Relaxed structures from a DFT study of these cases:
- HfCl4 adsorbed on a full inhibitor layer of butanethiol (bound by BuSH + OH* → C4H9S* + H2O; 3.1 per nm²) on amorphous Ta2O5 with 4.7 OH per nm²
- the reaction O-H* + HfCl4 → O-HfCl3* + HCl at a full inhibitor layer of butanethiol (bound by BuSH + OH* → C4H9S* + H2O; 3.1 per nm²) on amorphous Ta2O5 with 4.7 OH per nm²
- the reaction [C4H9S]* + HfCl4 → Cl* + [C4H9S]HfCl3 at a full inhibitor layer of butanethiol (bound by BuSH + OH* → C4H9S* + H2O; 3.1 per nm²) on amorphous Ta2O5 with 4.7 OH per nm²
- HfCl4 adsorbed on a full inhibitor layer of butanethiol (bound by BuSH + OH* → C4H9S* + H2O; 3.1 per nm²), less one molecule per cell, on amorphous Ta2O5 with 4.7 OH per nm²
- the reaction O-H* + HfCl4 → O-HfCl3* + HCl at a full inhibitor layer of butanethiol (bound by BuSH + OH* → C4H9S* + H2O; 3.1 per nm²), less one molecule per cell, on amorphous Ta2O5 with 4.7 OH per nm²
- the reaction [C4H9S]* + HfCl4 → Cl* + [C4H9S]HfCl3* at a full inhibitor layer of butanethiol (bound by BuSH + OH* → C4H9S* + H2O; 3.1 per nm²), less one molecule per cell, on amorphous Ta2O5 with 4.7 OH per nm²

They can include metastable forms and reference structures, such as a clean host or a free molecule. Learned potentials proposed many of the starting structures, and made any amorphous part.

A slab (C12Cl3H35HfO63S3Ta24), relaxed in r2SCAN+rVV10 with the first 49 atoms held:
141
Lattice="11.1278 0 0 -0.443 11.4116 0 0 0 30" pbc="T T F"
H 3.724 9.519 6
H 2.882 7.387 6.176
O 2.842 9.295 6.318
O 2.924 6.495 6.567
H 0.595 9.244 6.573
H 1.854 0.684 7.546
O 0.745 9.534 7.479
H 6.773 5.905 7.679
O 9.882 7.999 7.74
O 7.698 6.181 7.752
O 4.599 10.291 7.785
O 2.536 0.328 8.125
O 4.84 5.154 8.054
Ta 2.679 9.712 8.248
Ta 3.183 6.081 8.387
O 7.596 0.341 8.471
O 9.711 10.951 8.577
H 5.228 4.593 8.747
O 1.61 5.16 8.701
O 10.525 2.332 8.774
O 10.202 5.142 8.752
Ta 9.133 6.652 8.841
O 3.209 7.957 8.753
Ta 5.841 0.005 9.033
O 1.934 2.64 8.963
Ta 10.502 9.309 9.037
O 4.866 1.625 9.154
Ta 9.224 1.087 9.33
Ta 0.371 3.85 9.551
O 7.918 2.576 9.663
O 1.227 9.525 9.707
Ta 3.028 1.444 9.814
O 8.508 8.423 9.819
O 3.427 10.754 9.916
O -0.254 7.551 10.129
O 3.652 5.793 10.381
O 8.093 5.995 10.474
O 5.946 4.169 10.618
O 5.814 10.594 10.649
Ta 7.89 4.029 10.814
O 9.86 3.814 10.904
O 9.649 0.663 11.041
O 5.704 8.032 10.97
O 10.435 9.963 11.014
O 1.763 1.004 11.234
O 3.557 2.826 11.165
O 1.224 3.877 11.188
Ta 7.494 7.897 11.373
O 2.809 8.551 11.393
Ta 4.319 4.615 11.562
Ta 0.799 8.415 11.574
Ta 4.362 9.51 11.557
Ta -0.216 11.401 12.222
O 1.334 6.83 12.549
O 7.655 9.401 12.49
O 3.795 11.142 12.539
O -0.038 2.029 12.57
O 7.997 3.506 12.584
Ta 1.955 2.724 12.705
O 10.225 8.06 12.715
O 1.016 9.986 12.706
O 2.907 4.616 12.941
O 5.365 5.526 12.889
Ta 10.015 3.589 12.981
O 9.933 5.423 13.001
O 7.68 6.828 13.019
O 4.782 8.869 13.302
O 3.588 2.27 13.642
O 9.72 11.017 13.671
O 1.635 0.869 13.773
O 0.772 3.945 13.811
Ta 3.483 0.373 14.082
Ta 1.701 5.782 14.139
Ta 9.614 7.028 14.108
O 7.363 0.237 14.162
Ta 8.146 10.201 14.184
Ta 6.481 5.898 14.346
O 2.961 7.132 14.741
O 9.409 3.139 14.76
O 0.101 6.59 14.954
O 8.68 8.512 14.97
O 3.021 10.053 15.008
Ta 4.146 8.536 15.074
O 6.311 4.23 15.239
O 8.333 5.671 15.166
O 4.907 0.806 15.372
O 5.594 7.105 15.357
O 5.987 9.662 15.48
H 1.043 2.823 15.735
Ta 8.058 3.772 15.897
Ta 6.622 0.412 15.972
S 2.479 4.72 16.199
H 6.398 9.121 16.178
O 8.154 10.917 16.151
H 1.438 0.453 16.405
O 7.367 2.096 16.435
C 1.499 3.235 16.636
H 3.299 2.076 16.772
H 8.448 10.36 16.883
C 2.358 2.18 17.322
H 0.686 3.572 17.283
C 1.656 0.824 17.416
S 3.951 8.719 17.624
H 10.716 1.452 17.701
H 4.149 6.311 17.655
O 5.768 11.234 17.732
H 2.344 0.102 17.868
S 8.8 4.521 17.981
C 0.353 0.859 18.209
H 1.778 6.774 18.186
Cl 7.363 8.166 18.168
H 2.633 2.521 18.327
C 3.886 7.056 18.407
H 10.634 11.267 18.353
H 7.5 2.676 18.89
C 2.513 6.789 18.996
H 2.903 4.683 19.083
Hf 5.94 9.846 19.059
H 0.511 1.292 19.2
H 4.655 7.034 19.184
C 8.291 3.309 19.289
H 0.42 4.979 19.3
H 9.165 2.688 19.486
H 6.712 5.554 19.478
C 2.487 5.455 19.738
H 2.237 7.603 19.674
H 5.746 4.219 20.081
C 1.08 5.063 20.168
Cl 7.672 10.97 20.221
C 6.576 4.889 20.336
C 7.845 4.067 20.528
H 3.146 5.511 20.611
H 1.075 4.104 20.691
H 0.649 5.812 20.837
H 8.659 4.716 20.868
Cl 4.492 9.555 20.893
H 7.69 3.322 21.318
H 5.33 6.309 21.42
C 6.232 5.713 21.569
H 7.043 6.402 21.815
H 6.064 5.074 22.44

A slab (C12Cl4H36HfO63S3Ta24), relaxed in r2SCAN+rVV10 with the first 49 atoms held:
143
Lattice="11.1278 0 0 -0.443 11.4116 0 0 0 30" pbc="T T F"
H 3.724 9.519 6
H 2.882 7.387 6.176
O 2.842 9.295 6.318
O 2.924 6.495 6.567
H 0.595 9.244 6.573
H 1.854 0.684 7.546
O 0.745 9.534 7.479
H 6.773 5.905 7.679
O 9.882 7.999 7.74
O 7.698 6.181 7.752
O 4.599 10.291 7.785
O 2.536 0.328 8.125
O 4.84 5.154 8.054
Ta 2.679 9.712 8.248
Ta 3.183 6.081 8.387
O 7.596 0.341 8.471
O 9.711 10.951 8.577
H 5.228 4.593 8.747
O 1.61 5.16 8.701
O 10.525 2.332 8.774
O 10.202 5.142 8.752
Ta 9.133 6.652 8.841
O 3.209 7.957 8.753
Ta 5.841 0.005 9.033
O 1.934 2.64 8.963
Ta 10.502 9.309 9.037
O 4.866 1.625 9.154
Ta 9.224 1.087 9.33
Ta 0.371 3.85 9.551
O 7.918 2.576 9.663
O 1.227 9.525 9.707
Ta 3.028 1.444 9.814
O 8.508 8.423 9.819
O 3.427 10.754 9.916
O -0.254 7.551 10.129
O 3.652 5.793 10.381
O 8.093 5.995 10.474
O 5.946 4.169 10.618
O 5.814 10.594 10.649
Ta 7.89 4.029 10.814
O 9.86 3.814 10.904
O 9.649 0.663 11.041
O 5.704 8.032 10.97
O 10.435 9.963 11.014
O 1.763 1.004 11.234
O 3.557 2.826 11.165
O 1.224 3.877 11.188
Ta 7.494 7.897 11.373
O 2.809 8.551 11.393
Ta 4.338 4.604 11.543
Ta 0.808 8.47 11.547
Ta 4.376 9.516 11.568
Ta 0.216 0.003 12.239
O 1.264 6.795 12.496
O 7.68 9.393 12.473
O 3.811 11.174 12.526
O -0.052 2.027 12.601
O 7.974 3.531 12.576
Ta 1.937 2.71 12.719
O 1.02 10 12.702
O 10.27 8.07 12.761
O 5.398 5.497 12.86
Ta 9.975 3.57 13.041
O 2.929 4.644 12.985
O 7.72 6.807 13.015
O 9.991 5.413 13.057
O 4.843 8.916 13.28
O 3.589 2.311 13.638
O 9.716 11.007 13.664
O 1.67 0.874 13.769
O 0.811 3.912 13.881
Ta 1.717 5.798 13.999
O 7.355 0.232 14.131
Ta 3.541 0.403 14.087
Ta 9.572 7.038 14.1
Ta 8.121 10.205 14.185
Ta 6.51 5.845 14.34
O 2.89 7.245 14.52
O 9.265 3.158 14.722
O 8.642 8.494 14.949
O 3.098 10.099 15.021
O 0.058 6.534 15.088
Ta 4.155 8.532 15.066
O 6.382 4.165 15.184
O 8.325 5.703 15.215
O 4.964 0.878 15.347
O 5.564 7.059 15.292
O 6.073 9.66 15.426
H 3.092 2.995 15.864
Ta 6.673 0.43 15.98
Ta 8.065 3.835 16.101
O 8.209 10.935 16.128
H 6.411 9.164 16.186
O 7.487 2.062 16.445
S 2.518 5.228 16.351
H 1.442 3.072 16.536
C 2.471 3.42 16.656
Cl 0.762 8.933 16.797
H 8.544 10.412 16.866
S 10.374 4.202 17.181
Hf 0.299 6.65 17.264
H 3.372 0.993 17.442
S 4.016 8.588 17.506
O 5.772 11.178 17.679
H 10.56 1.52 17.914
H 6.138 7.469 17.945
H 5.196 10.4 17.873
C 3.041 3.046 18.013
Cl 9.254 7.327 17.961
H 4.099 3.332 18.059
H 4.754 6.375 18.053
H 1.831 1.278 18.232
Cl 7.236 4.509 18.181
C 2.894 1.546 18.261
C 5.116 7.369 18.323
H 8.94 1.876 18.483
C 9.999 1.97 18.742
H 2.534 3.608 18.805
C 10.366 3.443 18.85
H 10.098 10.672 19.041
H 0.253 3.574 19.228
Cl 1.266 6.347 19.386
H 9.681 4.002 19.489
C 3.505 1.105 19.583
H 4.576 1.318 19.604
H 8.433 10.995 19.556
H 3.373 0.033 19.739
C 5.055 7.601 19.825
C 9.486 11.118 19.831
C 10.27 1.18 20.017
H 4.008 7.569 20.146
H 5.419 8.611 20.051
H 0.197 1.285 20.295
H 6.907 6.606 20.29
H 3.042 1.629 20.423
H 5.496 5.572 20.379
C 5.862 6.577 20.614
H 9.661 10.543 20.741
H 9.688 1.601 20.843
C 5.774 6.821 22.114
H 6.167 7.807 22.374
H 4.737 6.778 22.457
H 6.341 6.077 22.675

A slab (C8ClH27O63S2Ta24), relaxed in r2SCAN+rVV10 with the first 49 atoms held:
125
Lattice="11.1278 0 0 -0.443 11.4116 0 0 0 30" pbc="T T F"
H 3.724 9.519 6
H 2.882 7.387 6.176
O 2.842 9.295 6.318
O 2.924 6.495 6.567
H 0.595 9.244 6.573
H 1.854 0.684 7.546
O 0.745 9.534 7.479
H 6.773 5.905 7.679
O 9.882 7.999 7.74
O 7.698 6.181 7.752
O 4.599 10.291 7.785
O 2.536 0.328 8.125
O 4.84 5.154 8.054
Ta 2.679 9.712 8.248
Ta 3.183 6.081 8.387
O 7.596 0.341 8.471
O 9.711 10.951 8.577
H 5.228 4.593 8.747
O 1.61 5.16 8.701
O 10.525 2.332 8.774
O 10.202 5.142 8.752
Ta 9.133 6.652 8.841
O 3.209 7.957 8.753
Ta 5.841 0.005 9.033
O 1.934 2.64 8.963
Ta 10.502 9.309 9.037
O 4.866 1.625 9.154
Ta 9.224 1.087 9.33
Ta 0.371 3.85 9.551
O 7.918 2.576 9.663
O 1.227 9.525 9.707
Ta 3.028 1.444 9.814
O 8.508 8.423 9.819
O 3.427 10.754 9.916
O -0.254 7.551 10.129
O 3.652 5.793 10.381
O 8.093 5.995 10.474
O 5.946 4.169 10.618
O 5.814 10.594 10.649
Ta 7.89 4.029 10.814
O 9.86 3.814 10.904
O 9.649 0.663 11.041
O 5.704 8.032 10.97
O 10.435 9.963 11.014
O 1.763 1.004 11.234
O 3.557 2.826 11.165
O 1.224 3.877 11.188
Ta 7.494 7.897 11.373
O 2.809 8.551 11.393
Ta 4.314 4.605 11.554
Ta 0.805 8.419 11.564
Ta 4.365 9.517 11.563
Ta -0.215 11.392 12.232
O 1.307 6.809 12.5
O 7.655 9.396 12.492
O 3.793 11.172 12.535
O -0.038 2.027 12.589
O 8.008 3.513 12.588
Ta 1.953 2.722 12.712
O 10.217 8.064 12.711
O 1.007 9.978 12.718
O 2.901 4.62 12.932
O 5.381 5.473 12.896
Ta 10.021 3.596 12.978
O 9.949 5.422 13.021
O 7.695 6.819 13.016
O 4.827 8.931 13.287
O 3.594 2.299 13.655
O 9.699 11.013 13.659
O 1.662 0.869 13.778
O 0.785 3.934 13.845
Ta 3.521 0.403 14.093
Ta 1.713 5.806 14.103
Ta 9.627 7.049 14.117
O 7.36 0.258 14.169
Ta 8.119 10.202 14.187
Ta 6.51 5.884 14.323
O 2.973 7.184 14.584
O 9.373 3.166 14.778
O 0.12 6.617 14.944
O 8.694 8.525 14.992
O 3.038 10.081 15.04
Ta 4.144 8.556 15.069
O 8.346 5.691 15.187
O 6.369 4.216 15.272
O 5.628 7.128 15.277
O 4.935 0.841 15.39
O 6.053 9.685 15.442
H 1.763 2.709 15.723
Ta 6.657 0.439 15.999
Ta 8.092 3.802 15.955
O 8.199 10.975 16.14
S 2.612 4.925 16.201
H 6.375 9.18 16.201
O 7.403 2.117 16.491
C 1.861 3.315 16.624
H 8.508 10.457 16.888
H 2.207 0.58 17.017
H 0.85 3.498 16.998
H 3.732 2.514 17.307
H 4.845 6.281 17.344
S 3.968 8.517 17.521
C 2.696 2.581 17.659
O 5.801 11.14 17.7
C 2.16 1.181 17.937
H 5.264 10.344 17.901
Cl 8.844 4.467 18.017
C 4.843 7.022 18.14
H 1.096 1.242 18.196
H 5.876 7.301 18.363
H 2.72 3.16 18.589
H 3.993 0.425 18.803
C 2.93 0.478 19.046
H 4.86 4.458 18.963
H 3.114 6.23 19.112
H 2.129 10.872 19.203
C 4.157 6.444 19.363
C 4.851 5.158 19.806
H 2.833 1.024 19.988
H 5.9 5.369 20.042
H 4.15 7.173 20.18
H 3.126 4.285 20.786
C 4.173 4.511 21.005
H 4.664 3.578 21.285
H 4.19 5.174 21.872
